Relaxed structures from a DFT study of interstitial H in amorphous InGaZnO4 (cooled at 270 K/ps)

They can include metastable forms and reference structures, such as a clean host or a free molecule. Learned potentials proposed many of the starting structures, and made any amorphous part.

A periodic cell (24 Ga, 1 H, 24 In, 96 O and 24 Zn atoms, charge +1), relaxed in r2SCAN:
169
Lattice="12.8664 0 0 0 12.8664 0 0 0 12.8664" pbc="T T T"
In 7.336 0.429 0.041
Zn 2.356 5.66 0.127
O 0.541 6.336 0.064
O 3.871 6.885 0.121
O 0.892 11.259 0.117
O 6.668 6.847 0.465
Zn 9.613 10.739 0.61
O 9.717 6.699 0.67
O 11.679 4.305 0.897
Ga 3.313 8.791 0.85
O 4.155 10.623 0.896
Zn 10.704 0.584 1.12
Zn 8.98 3 1.064
Zn 8.09 8.074 1.146
O 5.127 1.179 1.16
O 8.084 11.745 1.175
Zn 3.863 12.567 1.175
In 3.559 2.691 1.435
Ga 0.255 3.237 1.41
O 5.229 4.059 1.417
O 2.015 4.189 1.438
O 12.536 1.396 1.454
In 0.134 9.931 1.63
O 2.365 0.924 1.74
O 7.825 1.613 1.75
Ga 10.615 5.565 1.819
Zn 5.183 6.369 1.913
O 1.756 8.657 1.926
O 10.939 9.942 2.101
Zn 6.177 2.343 2.323
O 4.446 8.318 2.276
O 9.23 4.435 2.387
O 10.171 0.181 2.931
Zn 7.963 12.695 2.85
O 8.241 8.498 3.02
In 4.938 10.239 3.018
O 11.158 6.731 3.14
O 0.388 11.566 3.071
In 0.807 0.87 3.228
O 3.733 5.821 3.212
Ga 2.186 4.617 3.303
Zn 11.305 11.563 3.329
O 0.542 3.309 3.382
O 6.604 6.244 3.414
O 5.979 11.951 3.395
Ga 7.853 4.844 3.525
In 10.217 8.651 3.62
O 3.464 3.197 3.71
O 1.238 6.138 3.708
In 2.711 7.75 3.664
O 6.608 3.447 3.799
Zn 4.967 4.619 4.136
Ga 6.974 7.903 4.252
O 3.168 10.126 4.253
Ga 12.492 6.627 4.431
Zn 1.678 11.224 4.592
O 8.042 0.596 4.663
O 5.719 9.147 4.66
O 2.175 0.42 4.816
In 10.095 1.18 4.808
O 12.258 1.185 4.811
O 10.654 10.51 4.78
O 0.091 8.392 4.876
Zn 3.546 1.811 5.129
Ga 12.449 3.273 5.061
Zn 7.129 2.273 5.242
O 10.549 3.173 5.168
O 8.35 5.023 5.25
In 6.256 12.173 5.441
O 12.288 5.165 5.61
O 10.509 8.04 5.627
O 5.476 1.271 5.694
O 3.029 7.729 5.717
O 5.513 4.915 6
O 7.574 7.566 5.996
Ga 11.745 9.588 6.05
In 4.121 9.461 6.149
O 0.399 11.366 6.148
Zn 9.477 11.36 6.142
O 7.683 10.875 6.152
O 0.937 2.764 6.324
In 0.742 0.634 6.427
Ga 9.438 4.055 6.458
Ga 7.047 5.84 6.546
Zn 1.324 7.885 6.475
O 9.892 0.364 6.816
O 8.186 2.71 6.834
O 4.762 11.451 6.821
Ga 9.448 7.339 6.914
O 3.591 2.606 6.967
Ga 4.504 4.279 7.369
O 0.072 9.132 7.438
O 10.762 10.636 7.448
Ga 12.242 5.325 7.47
O 8.686 5.669 7.512
In 7.281 9.46 7.534
O 5.391 8.805 7.731
In 5.354 1.498 7.785
O 0.7 6.629 7.823
O 2.716 9.945 7.817
Ga 1.021 10.749 7.845
Ga 8.704 1.314 7.944
Ga 1.905 3.254 7.87
O 10.738 4.034 7.856
O 2.919 4.834 8.011
O 10.97 6.678 8.023
O 1.963 12.5 8.073
Zn 11.169 12.455 8.146
O 8.939 8.484 8.236
O 7.14 0.435 8.302
O 12.388 1.154 8.279
O 6.069 6.099 8.319
Ga 3.731 11.61 8.404
O 0.308 4.105 8.624
O 5.554 3.415 8.662
Ga 11.717 2.84 8.908
In 12.19 8.032 9.046
Ga 5.223 7.602 9.052
Zn 9.735 10.191 9.133
O 4.569 0.273 9.21
In 1.978 6.048 9.362
Zn 1.118 0.598 9.533
O 9.622 1.748 9.481
O 2.159 2.273 9.528
Ga 6.517 4.747 9.501
In 9.64 5.734 9.467
O 7.728 10.382 9.53
O 3.519 7.401 9.607
O 0.764 10.507 9.723
Zn 6.761 12.026 9.721
O 8.215 4.269 9.831
O 10.65 11.91 9.931
In 2.526 9.24 9.969
O 4.033 10.646 10.029
O 0.943 7.712 10.319
O 10.983 9.181 10.294
O 11.553 3.023 10.736
O 5.921 8.15 10.709
O 11.308 6.177 10.767
Zn 7.768 8.86 10.829
Zn 8.544 2.723 10.941
O 8.675 7.034 10.864
In 10.857 0.846 11.047
O 0.05 0.216 11.065
Ga 2.241 3.135 11.138
O 1.811 4.913 11.11
O 5.621 5.25 11.069
In 4.679 1.02 11.155
In 12.144 10.904 11.201
O 6.637 1.952 11.447
O 6.065 12.207 11.551
In 12.445 4.708 11.719
Zn 4.419 11.084 11.828
Ga 5.414 6.9 11.94
In 10.463 7.885 11.914
O 3.87 2.829 11.988
O 2.337 9.08 12.148
O 3.16 12.793 12.101
Ga 0.813 7.943 12.163
O 0.98 2.693 12.444
In 5.954 3.693 12.413
Zn 8.246 5.877 12.383
O 9.496 1.518 12.526
O 8.059 4.015 12.56
O 12.249 9.019 12.614
O 8.821 9.188 12.562
H 1.666 10.783 12.621
O 10.971 11.95 12.727
In 1.158 0.544 12.81

A periodic cell (24 Ga, 1 H, 24 In, 96 O and 24 Zn atoms, charge +1), relaxed in HSE06:
169
Lattice="12.8664 0 0 0 12.8664 0 0 0 12.8664" pbc="T T T"
O 0.557 6.343 0.042
In 7.124 0.391 0.141
Zn 2.36 5.659 0.116
O 3.872 6.899 0.116
O 0.891 11.26 0.117
O 6.663 6.852 0.468
Zn 9.588 10.759 0.579
O 9.722 6.687 0.662
Ga 3.293 8.802 0.846
O 11.714 4.322 0.901
O 4.143 10.611 0.892
Zn 8.991 2.989 1.045
Zn 10.718 0.593 1.113
O 5.143 1.116 1.168
Zn 8.113 8.059 1.155
O 8.059 11.755 1.172
Zn 3.824 12.544 1.164
In 3.56 2.659 1.419
Ga 0.271 3.236 1.412
O 5.226 3.978 1.407
O 2.038 4.174 1.428
O 12.566 1.397 1.466
In 0.129 9.937 1.615
O 2.368 0.925 1.736
O 7.819 1.605 1.736
Ga 10.616 5.557 1.814
Zn 5.204 6.432 1.932
O 1.75 8.676 1.934
O 10.96 9.921 2.12
Zn 6.194 2.372 2.315
O 4.424 8.332 2.276
O 9.235 4.429 2.382
O 10.199 0.184 2.943
Zn 8.021 12.707 2.855
O 8.267 8.477 3.034
In 4.928 10.233 3.036
O 11.16 6.715 3.14
O 0.396 11.572 3.063
In 0.81 0.866 3.228
O 3.757 5.82 3.197
Ga 2.214 4.608 3.282
Zn 11.313 11.544 3.335
O 0.562 3.313 3.382
O 6.631 6.239 3.418
O 5.983 11.92 3.415
Ga 7.877 4.837 3.542
In 2.722 7.739 3.646
In 10.238 8.637 3.626
O 3.483 3.197 3.698
O 1.266 6.13 3.688
O 6.634 3.447 3.816
Zn 4.988 4.62 4.132
Ga 6.996 7.897 4.264
O 3.182 10.148 4.264
Ga 12.515 6.602 4.399
O 5.717 9.12 4.65
Zn 1.681 11.239 4.59
O 8.072 0.586 4.671
O 2.177 0.439 4.807
In 10.117 1.18 4.821
O 12.273 1.194 4.812
O 10.638 10.509 4.788
O 0.046 8.362 4.88
Zn 3.554 1.822 5.13
Ga 12.47 3.267 5.059
O 10.569 3.163 5.178
Zn 7.145 2.25 5.251
O 8.38 5.023 5.263
In 6.242 12.16 5.441
O 12.312 5.162 5.598
O 10.461 8.057 5.642
O 5.489 1.254 5.713
O 3.012 7.752 5.686
O 5.529 4.921 6.001
O 7.573 7.551 6.006
In 4.125 9.452 6.145
Ga 11.684 9.565 6.065
Zn 9.456 11.373 6.141
O 7.659 10.892 6.196
O 0.406 11.399 6.152
O 0.953 2.754 6.33
In 0.755 0.637 6.423
Zn 1.305 7.908 6.449
Ga 9.457 4.043 6.467
Ga 7.063 5.828 6.548
O 9.879 0.378 6.831
O 8.201 2.709 6.845
O 4.751 11.434 6.816
Ga 9.425 7.339 6.935
O 3.619 2.632 6.96
Ga 4.535 4.301 7.383
Ga 12.249 5.36 7.45
O 0.043 9.152 7.42
O 8.689 5.662 7.53
O 10.735 10.645 7.45
In 7.271 9.473 7.563
O 5.395 8.793 7.725
In 5.356 1.506 7.79
O 0.702 6.66 7.814
O 2.696 9.937 7.796
Ga 1.012 10.754 7.831
Ga 1.942 3.269 7.851
O 10.767 4.04 7.851
Ga 8.693 1.32 7.971
O 2.948 4.847 8.02
O 10.969 6.688 8.04
O 1.954 12.496 8.074
O 8.914 8.487 8.246
Zn 11.151 12.471 8.151
O 7.123 0.447 8.323
O 12.392 1.169 8.267
O 6.051 6.082 8.321
Ga 3.713 11.611 8.386
O 0.351 4.152 8.578
O 5.578 3.415 8.661
Ga 11.816 2.882 8.873
Ga 5.204 7.591 9.043
In 12.19 8.059 9.034
Zn 9.738 10.199 9.141
O 4.52 0.297 9.186
In 1.966 6.049 9.346
Zn 1.113 0.607 9.528
O 9.538 1.709 9.549
O 2.14 2.291 9.516
Ga 6.529 4.751 9.509
In 9.648 5.728 9.479
O 7.734 10.382 9.548
O 3.495 7.412 9.581
O 0.737 10.494 9.708
Zn 6.798 12.036 9.746
O 8.218 4.283 9.869
In 2.5 9.239 9.947
O 10.666 11.933 9.941
O 3.987 10.65 10.008
O 0.928 7.71 10.303
O 10.982 9.177 10.294
O 11.617 3.033 10.685
O 5.915 8.125 10.696
O 11.288 6.16 10.792
Zn 7.762 8.84 10.831
O 8.682 7.026 10.868
In 10.874 0.89 11.035
Zn 8.509 2.7 10.977
O 0.051 0.223 11.07
In 4.643 1.01 11.121
Ga 2.227 3.137 11.132
O 1.801 4.91 11.091
O 5.618 5.243 11.076
In 12.13 10.918 11.196
O 6.605 1.915 11.49
O 6.008 12.195 11.537
In 12.444 4.716 11.726
Zn 4.367 11.079 11.809
Ga 5.412 6.894 11.943
In 10.459 7.882 11.909
O 3.858 2.807 11.973
Ga 0.801 7.949 12.142
O 2.325 9.08 12.136
O 3.14 12.798 12.094
O 0.988 2.686 12.447
In 5.933 3.678 12.397
Zn 8.245 5.864 12.383
O 9.649 1.611 12.572
O 8.014 4.007 12.574
O 12.243 9.017 12.606
O 8.825 9.178 12.566
H 1.651 10.779 12.611
O 10.977 11.929 12.735
In 1.146 0.546 12.811

A periodic cell (24 Ga, 24 In, 96 O and 24 Zn atoms), relaxed in r2SCAN:
168
Lattice="12.8664 0 0 0 12.8664 0 0 0 12.8664" pbc="T T T"
O 0.788 11.271 0.031
In 7.281 0.448 0.052
Zn 2.366 5.601 0.094
O 0.55 6.269 0.081
O 4.01 6.509 0.145
O 6.706 6.877 0.436
Zn 9.563 10.76 0.585
O 9.73 6.704 0.659
O 11.656 4.282 0.898
Ga 3.165 9.072 0.936
O 4.124 10.725 0.924
Zn 10.685 0.589 1.124
Zn 8.97 3.012 1.06
Zn 8.094 8.086 1.135
O 5.14 1.172 1.16
O 8.03 11.749 1.168
Zn 3.823 12.623 1.181
In 3.554 2.691 1.42
Ga 0.243 3.213 1.393
O 5.254 4.003 1.447
O 1.993 4.154 1.443
O 12.493 1.398 1.478
In 0.088 10.074 1.532
O 2.344 0.949 1.747
O 7.833 1.619 1.759
Ga 10.612 5.563 1.81
Zn 5.112 6.364 1.861
O 1.663 8.777 1.989
O 10.893 9.991 2.073
O 4.348 8.357 2.192
Zn 6.18 2.348 2.327
O 9.219 4.444 2.386
Zn 7.957 12.696 2.849
O 10.141 0.183 2.934
O 8.244 8.492 3.013
In 4.944 10.235 3.026
O 11.141 6.728 3.139
O 0.369 11.611 3.097
In 0.794 0.89 3.234
O 3.705 5.829 3.224
Ga 2.166 4.612 3.294
Zn 11.291 11.577 3.337
O 0.529 3.304 3.39
O 6.574 6.239 3.376
O 5.995 11.934 3.407
Ga 7.831 4.848 3.511
In 2.666 7.754 3.639
In 10.228 8.663 3.592
O 3.456 3.205 3.713
O 1.205 6.137 3.672
O 6.602 3.447 3.813
Zn 4.954 4.629 4.122
Ga 6.98 7.879 4.234
O 3.181 10.15 4.264
Ga 12.474 6.62 4.43
O 5.692 9.093 4.626
Zn 1.669 11.226 4.577
O 8.03 0.597 4.668
O 2.171 0.424 4.816
In 10.084 1.184 4.81
O 12.243 1.187 4.824
O 10.664 10.496 4.773
O 0.087 8.371 4.892
Zn 3.529 1.822 5.128
Ga 12.444 3.268 5.065
Zn 7.121 2.274 5.244
O 10.54 3.178 5.161
O 8.335 5.028 5.237
In 6.266 12.171 5.446
O 12.288 5.159 5.613
O 10.496 8.035 5.608
O 5.47 1.261 5.686
O 3.011 7.724 5.689
O 5.498 4.914 5.992
O 7.571 7.561 5.982
Ga 11.745 9.564 6.05
In 4.119 9.442 6.142
O 7.686 10.849 6.128
Zn 9.482 11.334 6.139
O 0.404 11.355 6.15
O 0.954 2.76 6.306
In 0.739 0.625 6.424
Ga 9.43 4.064 6.448
Ga 7.037 5.841 6.536
Zn 1.321 7.859 6.482
O 9.893 0.339 6.799
O 8.193 2.704 6.824
O 4.796 11.426 6.836
Ga 9.443 7.344 6.908
O 3.592 2.59 6.971
Ga 4.501 4.262 7.365
O 0.077 9.111 7.438
O 10.764 10.614 7.437
Ga 12.238 5.305 7.476
O 8.681 5.672 7.503
In 7.275 9.472 7.548
O 5.399 8.766 7.708
In 5.355 1.476 7.772
O 10.727 4.038 7.845
O 0.7 6.604 7.831
O 2.732 9.928 7.804
Ga 1.035 10.726 7.837
Ga 8.72 1.304 7.927
Ga 1.89 3.24 7.875
O 2.917 4.814 8.016
O 10.972 6.683 8.011
Zn 11.181 12.436 8.14
O 1.978 12.486 8.065
O 12.39 1.145 8.244
O 8.937 8.492 8.23
O 7.157 0.435 8.308
O 6.081 6.068 8.303
Ga 3.729 11.587 8.401
O 5.574 3.391 8.635
O 0.283 4.061 8.616
Ga 11.649 2.802 8.917
Ga 5.222 7.566 9.035
In 12.195 8.025 9.06
O 4.594 0.244 9.204
Zn 9.752 10.189 9.153
O 9.706 1.748 9.419
In 1.971 6.025 9.371
Zn 1.116 0.592 9.511
O 2.183 2.25 9.523
Ga 6.569 4.705 9.465
In 9.659 5.724 9.455
O 7.716 10.384 9.53
O 3.508 7.385 9.557
O 0.786 10.477 9.703
Zn 6.735 12.023 9.728
O 8.267 4.219 9.793
O 10.676 11.875 9.916
In 2.523 9.213 10.002
O 4.015 10.631 10.033
O 0.94 7.687 10.336
O 11.007 9.19 10.302
O 11.515 3.037 10.747
O 5.914 8.119 10.687
O 11.317 6.18 10.751
O 8.687 7.029 10.839
Zn 7.754 8.845 10.82
O 0.026 0.255 11.017
Zn 8.587 2.738 10.975
O 5.703 5.231 11.016
In 10.83 0.796 11.053
In 4.681 1.068 11.127
Ga 2.207 3.088 11.149
O 1.76 4.862 11.085
In 12.237 10.918 11.248
O 6.627 1.98 11.444
O 6.033 12.226 11.548
In 12.426 4.696 11.715
Zn 4.324 11.168 11.816
Ga 5.429 6.863 11.924
In 10.469 7.892 11.904
O 3.863 2.864 11.987
O 3.165 12.862 12.081
Ga 0.821 7.885 12.197
O 2.46 8.813 12.151
In 5.942 3.725 12.415
Zn 8.251 5.897 12.375
O 9.447 1.55 12.483
O 0.97 2.629 12.456
O 8.813 9.192 12.539
O 8.052 4.039 12.565
O 12.248 8.944 12.626
O 10.869 12.006 12.681
In 1.117 0.447 12.816

A periodic cell (24 Ga, 1 H, 24 In, 96 O and 24 Zn atoms, charge -1), relaxed in r2SCAN:
169
Lattice="12.8664 0 0 0 12.8664 0 0 0 12.8664" pbc="T T T"
In 7.268 0.423 0.085
Zn 2.393 5.599 0.083
O 0.572 6.243 0.084
O 4.068 6.444 0.121
O 0.687 11.331 0.065
O 6.727 6.894 0.423
Zn 9.548 10.753 0.578
O 9.717 6.7 0.67
O 11.633 4.305 0.915
Zn 3.641 12.616 0.925
Ga 3.192 9.193 0.985
Zn 10.613 0.61 1.125
O 5.098 1.079 1.062
Zn 8.906 3.006 1.063
Zn 8.086 8.124 1.114
O 8.019 11.727 1.203
In 3.531 2.665 1.407
Ga 0.218 3.255 1.431
O 1.979 4.15 1.441
O 12.435 1.445 1.494
O 5.235 3.925 1.453
O 3.767 10.873 1.47
In 0.109 10.069 1.56
O 2.247 1.029 1.708
O 7.802 1.586 1.8
Ga 10.588 5.566 1.825
Zn 5.102 6.484 1.867
O 1.644 8.741 1.996
O 10.895 9.99 2.082
O 4.334 8.376 2.237
Zn 6.131 2.299 2.291
O 9.193 4.439 2.377
Zn 7.914 12.67 2.909
O 10.131 0.185 2.955
O 8.242 8.5 3.007
O 0.36 11.629 3.129
In 0.78 0.904 3.239
O 3.71 5.831 3.206
O 11.124 6.729 3.162
In 4.882 10.34 3.154
Ga 2.176 4.629 3.28
Zn 11.279 11.579 3.325
O 0.516 3.338 3.408
O 6.573 6.254 3.37
Ga 7.805 4.843 3.498
In 2.688 7.769 3.647
In 10.216 8.672 3.609
O 6.09 11.942 3.56
O 3.443 3.209 3.704
O 1.216 6.15 3.679
O 6.59 3.43 3.781
Zn 4.956 4.616 4.071
Ga 6.969 7.902 4.23
Ga 12.485 6.629 4.422
O 3.128 10.136 4.399
Zn 1.644 11.254 4.611
O 8.064 0.644 4.732
O 5.662 9.077 4.651
O 2.171 0.458 4.826
In 10.103 1.202 4.822
O 12.259 1.218 4.848
O 10.689 10.5 4.782
O 0.064 8.373 4.923
Zn 3.55 1.838 5.108
Ga 12.454 3.289 5.082
O 10.555 3.201 5.173
O 8.338 5.001 5.224
Zn 7.113 2.314 5.254
O 12.297 5.187 5.628
O 10.466 8.052 5.643
In 6.343 12.236 5.596
O 5.446 1.31 5.682
O 3.013 7.685 5.713
O 5.52 4.909 5.943
O 7.586 7.554 5.975
Ga 11.724 9.543 6.078
O 7.736 10.792 6.086
Zn 9.504 11.355 6.134
In 4.105 9.424 6.186
O 0.409 11.419 6.217
O 0.937 2.8 6.354
In 0.777 0.663 6.457
Ga 9.45 4.068 6.463
Ga 7.063 5.825 6.492
Zn 1.329 7.893 6.489
O 9.919 0.357 6.834
O 8.204 2.726 6.844
O 4.826 11.408 6.873
O 3.588 2.662 6.956
Ga 9.439 7.343 6.955
Ga 4.549 4.346 7.369
O 10.749 10.596 7.441
Ga 12.265 5.363 7.478
O 8.703 5.652 7.503
O 0.089 9.146 7.457
In 7.281 9.476 7.54
O 5.418 8.738 7.687
In 5.274 1.518 7.771
Ga 8.656 1.276 7.904
Ga 1.955 3.295 7.874
O 10.772 4.019 7.866
O 0.722 6.651 7.86
O 2.747 9.93 7.866
Ga 1.067 10.751 7.873
O 7.072 0.328 7.985
O 2.964 4.881 8.035
O 10.986 6.694 8.041
Zn 11.209 12.423 8.133
O 2.036 12.504 8.107
O 6.042 6.025 8.245
O 12.406 1.15 8.252
O 8.902 8.465 8.288
Ga 3.787 11.579 8.438
O 5.595 3.406 8.619
O 0.355 4.151 8.621
Ga 11.867 2.853 8.87
Ga 5.225 7.539 9.001
In 12.234 8.043 9.086
O 4.641 0.257 9.229
Zn 9.763 10.192 9.159
In 2.01 6.086 9.404
O 2.14 2.278 9.506
Ga 6.59 4.72 9.456
In 9.733 5.625 9.477
O 7.722 10.415 9.505
Zn 1.18 0.545 9.591
O 9.231 1.46 9.621
O 3.546 7.44 9.641
Zn 6.816 12.127 9.596
O 0.805 10.531 9.744
O 8.271 4.199 9.785
O 10.706 11.849 9.895
O 4.122 10.634 10.05
In 2.551 9.295 10.117
O 11.01 9.173 10.313
O 0.97 7.734 10.376
O 11.403 3.008 10.629
O 6.029 8.086 10.59
Zn 7.881 8.778 10.727
O 11.376 6.124 10.766
O 8.76 6.964 10.839
O 12.811 0.309 11.004
In 10.727 0.806 11.014
Zn 8.425 2.684 10.985
O 5.722 5.275 10.99
O 1.81 4.875 11.068
In 4.644 0.91 11.226
Ga 2.213 3.085 11.151
In 12.209 10.94 11.271
O 6.538 1.943 11.488
O 6.17 12.172 11.46
Zn 5.26 10.438 11.573
In 12.455 4.62 11.725
Ga 5.455 6.93 11.911
In 10.512 7.849 11.92
O 2.9 0.171 11.975
O 3.837 2.859 11.999
O 2.447 8.845 12.225
Ga 0.844 7.881 12.258
O 0.827 2.771 12.394
In 5.845 3.743 12.38
Zn 8.242 5.871 12.385
O 8.847 9.179 12.502
O 9.441 1.569 12.556
O 7.969 4.017 12.561
O 12.25 8.929 12.652
H 5.264 9.4 12.726
O 10.8 12.032 12.655
In 0.958 0.528 12.824

A periodic cell (24 Ga, 1 H, 24 In, 96 O and 24 Zn atoms, charge -1), relaxed in HSE06:
169
Lattice="12.8664 0 0 0 12.8664 0 0 0 12.8664" pbc="T T T"
Zn 2.402 5.587 0.069
O 0.59 6.243 0.065
O 4.075 6.441 0.113
O 0.669 11.337 0.064
In 7.098 0.388 0.159
O 6.733 6.895 0.42
Zn 9.532 10.769 0.543
O 9.725 6.688 0.66
O 11.662 4.321 0.926
Zn 3.619 12.605 0.938
Ga 3.187 9.189 0.974
Zn 10.618 0.621 1.122
O 5.099 1.052 1.096
Zn 8.911 3.004 1.053
Zn 8.108 8.105 1.12
O 8.005 11.736 1.189
In 3.528 2.648 1.396
Ga 0.23 3.253 1.433
O 5.223 3.886 1.431
O 1.994 4.138 1.44
O 3.831 10.852 1.428
O 12.46 1.445 1.497
In 0.102 10.068 1.548
O 2.251 1.028 1.714
O 7.794 1.578 1.776
Ga 10.589 5.562 1.823
Zn 5.107 6.497 1.862
O 1.651 8.776 2.011
O 10.914 9.976 2.098
O 4.317 8.37 2.235
Zn 6.147 2.326 2.298
O 9.194 4.441 2.377
Zn 7.945 12.674 2.908
O 10.148 0.188 2.965
O 8.265 8.48 3.018
In 4.881 10.332 3.148
O 0.366 11.636 3.119
In 0.779 0.902 3.239
O 3.72 5.824 3.2
O 11.124 6.72 3.161
Ga 2.193 4.618 3.271
Zn 11.287 11.566 3.332
O 0.528 3.337 3.409
O 6.588 6.25 3.374
Ga 7.821 4.845 3.514
In 2.699 7.748 3.62
In 10.232 8.664 3.615
O 6.107 11.915 3.553
O 3.458 3.209 3.704
O 1.232 6.142 3.667
O 6.608 3.437 3.796
Zn 4.966 4.621 4.083
Ga 6.981 7.897 4.235
Ga 12.497 6.608 4.4
O 3.165 10.196 4.408
O 5.67 9.073 4.632
Zn 1.649 11.273 4.608
O 8.079 0.639 4.732
O 2.163 0.478 4.823
In 10.111 1.203 4.829
O 12.262 1.221 4.844
O 10.674 10.497 4.788
O 0.019 8.348 4.926
Zn 3.547 1.85 5.122
Ga 12.466 3.282 5.081
O 10.566 3.191 5.185
O 8.354 4.999 5.237
Zn 7.122 2.298 5.264
O 12.309 5.183 5.619
In 6.317 12.22 5.57
O 5.459 1.291 5.708
O 2.996 7.728 5.671
O 10.422 8.066 5.655
O 5.527 4.91 5.954
O 7.577 7.54 5.978
Ga 11.68 9.525 6.087
Zn 9.49 11.361 6.136
In 4.112 9.432 6.172
O 7.71 10.832 6.152
O 0.413 11.44 6.217
O 0.952 2.788 6.349
In 0.774 0.664 6.449
Ga 9.459 4.064 6.469
Ga 7.068 5.819 6.496
Zn 1.313 7.907 6.465
O 9.905 0.367 6.839
O 8.217 2.726 6.853
O 4.833 11.402 6.88
O 3.609 2.672 6.963
Ga 9.413 7.349 6.97
Ga 4.566 4.351 7.387
O 0.068 9.159 7.441
O 10.731 10.603 7.444
Ga 12.263 5.384 7.465
O 8.699 5.653 7.516
In 7.263 9.501 7.579
O 5.42 8.727 7.674
In 5.288 1.52 7.784
O 0.721 6.669 7.848
O 2.737 9.932 7.84
Ga 8.664 1.292 7.931
Ga 1.967 3.303 7.861
O 10.78 4.036 7.864
Ga 1.062 10.752 7.86
O 2.975 4.884 8.035
O 7.078 0.373 8.081
O 10.983 6.706 8.053
Zn 11.192 12.438 8.136
O 2.018 12.497 8.105
O 12.405 1.163 8.239
O 6.029 6.01 8.252
O 8.875 8.476 8.292
Ga 3.767 11.581 8.424
O 5.612 3.404 8.623
O 0.366 4.169 8.58
Ga 11.891 2.874 8.853
Ga 5.208 7.53 8.988
In 12.236 8.064 9.072
O 4.582 0.278 9.211
Zn 9.771 10.2 9.169
In 1.999 6.085 9.385
O 2.125 2.294 9.499
Ga 6.604 4.719 9.464
In 9.741 5.621 9.482
O 7.73 10.415 9.534
Zn 1.165 0.568 9.571
O 9.271 1.483 9.635
O 3.522 7.448 9.606
Zn 6.853 12.133 9.65
O 0.788 10.508 9.73
O 8.28 4.205 9.815
O 10.72 11.867 9.905
O 4.08 10.632 10.033
In 2.53 9.287 10.102
O 11.013 9.167 10.313
O 0.957 7.726 10.359
O 11.466 3.023 10.613
O 6.025 8.056 10.572
Zn 7.877 8.752 10.73
O 11.36 6.108 10.787
O 8.768 6.953 10.84
O 12.822 0.314 11.009
In 10.757 0.831 11.022
Zn 8.433 2.668 11.018
O 1.807 4.874 11.047
O 5.728 5.258 10.998
Ga 2.204 3.09 11.145
In 4.607 0.905 11.189
In 12.21 10.954 11.265
O 6.523 1.904 11.516
O 6.102 12.158 11.471
Zn 5.199 10.423 11.567
In 12.458 4.624 11.734
Ga 5.465 6.918 11.911
In 10.511 7.842 11.912
O 2.897 0.176 11.994
O 3.833 2.842 11.984
Ga 0.83 7.879 12.235
O 2.429 8.843 12.217
O 0.84 2.773 12.401
In 5.837 3.719 12.366
Zn 8.242 5.859 12.386
O 8.856 9.167 12.504
O 9.567 1.655 12.572
O 7.937 4.009 12.57
O 12.244 8.919 12.648
H 5.221 9.335 12.692
O 10.803 12.032 12.65
In 0.959 0.529 12.825
